Relaxed surfaces of Sr2Ir2Ge (C2/c)

Miller indices refer to the conventional cell with roughly a = 9.9 Å, b = 6.2 Å, c = 7.8 Å, beta = 100.8°. A slab's termination, or an adsorbate's site, needn't be the most stable one. Unless it was free, the lattice is the bulk crystal's, which may come from another functional.

A (11-1) slab with C added as an adsorbate (CGe8Ir16Sr16), relaxed in RPBE with the first 20 atoms held:
41
Lattice="-4.5415 8.9284 0 -7.2526 -8.9284 0 0 0 23.3796" pbc="T T F"
Sr -4.39 -3.389 6.395
Sr -3.034 5.54 6.395
Ge -10.102 0.001 6.935
Ge -4.205 0.001 6.935
Sr -7.118 1.334 6.911
Sr -1.221 1.334 6.911
Ir -5.308 -6.492 7.315
Ir -3.953 2.436 7.315
Ir -8.438 -1.434 8.07
Ir -2.541 -1.434 8.07
Ir -5.864 -1.45 8.189
Ir -4.508 7.478 8.189
Sr -7.24 -4.34 8.711
Sr -5.885 4.588 8.711
Ir -8.738 3.667 9.209
Ir -2.841 3.667 9.209
Ge -10.036 -2.752 9.551
Ge -4.139 -2.752 9.551
Sr -10.314 0.952 9.928
Sr -4.417 0.952 9.928
Sr -7.348 -0.993 10.946
Sr -1.489 -1.023 10.954
Ge -7.584 2.757 11.288
Ge -1.809 2.769 11.323
Ir -8.951 -3.668 11.673
Ir -3.057 -3.685 11.67
Sr -5.901 -4.548 12.154
Sr -4.541 4.339 12.207
Ir -5.929 1.436 12.733
Ir -7.445 -7.508 12.755
Ir -9.086 1.422 12.887
Ir -3.343 1.424 12.855
Ir -7.847 -2.469 13.58
Ir -6.503 6.431 13.588
C -6.037 -6.804 13.82
Sr -4.662 -1.387 14.002
Sr -10.562 -1.317 14.003
Ge -7.478 -0.078 14.034
Ge -1.771 -0.086 14.03
Sr -7.338 3.438 14.546
Sr -8.69 -5.433 14.56

A (11-1) slab with C added as an adsorbate (CGe8Ir16Sr16), relaxed in RPBE with the first 20 atoms held:
41
Lattice="-4.5415 8.9284 0 -7.2526 -8.9284 0 0 0 23.3796" pbc="T T F"
Sr -4.39 -3.389 6.395
Sr -3.034 5.54 6.395
Ge -10.102 0.001 6.935
Ge -4.205 0.001 6.935
Sr -7.118 1.334 6.911
Sr -1.221 1.334 6.911
Ir -5.308 -6.492 7.315
Ir -3.953 2.436 7.315
Ir -8.438 -1.434 8.07
Ir -2.541 -1.434 8.07
Ir -5.864 -1.45 8.189
Ir -4.508 7.478 8.189
Sr -7.24 -4.34 8.711
Sr -5.885 4.588 8.711
Ir -8.738 3.667 9.209
Ir -2.841 3.667 9.209
Ge -10.036 -2.752 9.551
Ge -4.139 -2.752 9.551
Sr -10.314 0.952 9.928
Sr -4.417 0.952 9.928
Sr -1.463 -0.997 10.991
Sr -7.386 -0.924 10.987
Ge -1.779 2.637 11.277
Ge -7.698 2.765 11.364
Ir -9.008 -3.781 11.597
Ir -3.115 -3.658 11.692
Sr -5.95 -4.596 12.223
Sr -4.604 4.383 12.372
Ir -7.333 -7.508 12.697
Ir -5.98 1.45 12.725
Ir -3.412 1.426 12.807
Ir -9.316 1.442 12.876
C -9.446 -3.288 13.379
Ir -2.066 -2.431 13.619
Ir -7.839 -2.353 13.722
Ge -1.779 -0.003 13.991
Ge -7.636 0.075 14.041
Sr -4.71 -1.289 14.082
Sr -10.705 -1.131 14.4
Sr -7.496 3.406 14.538
Sr -8.833 -5.696 14.574
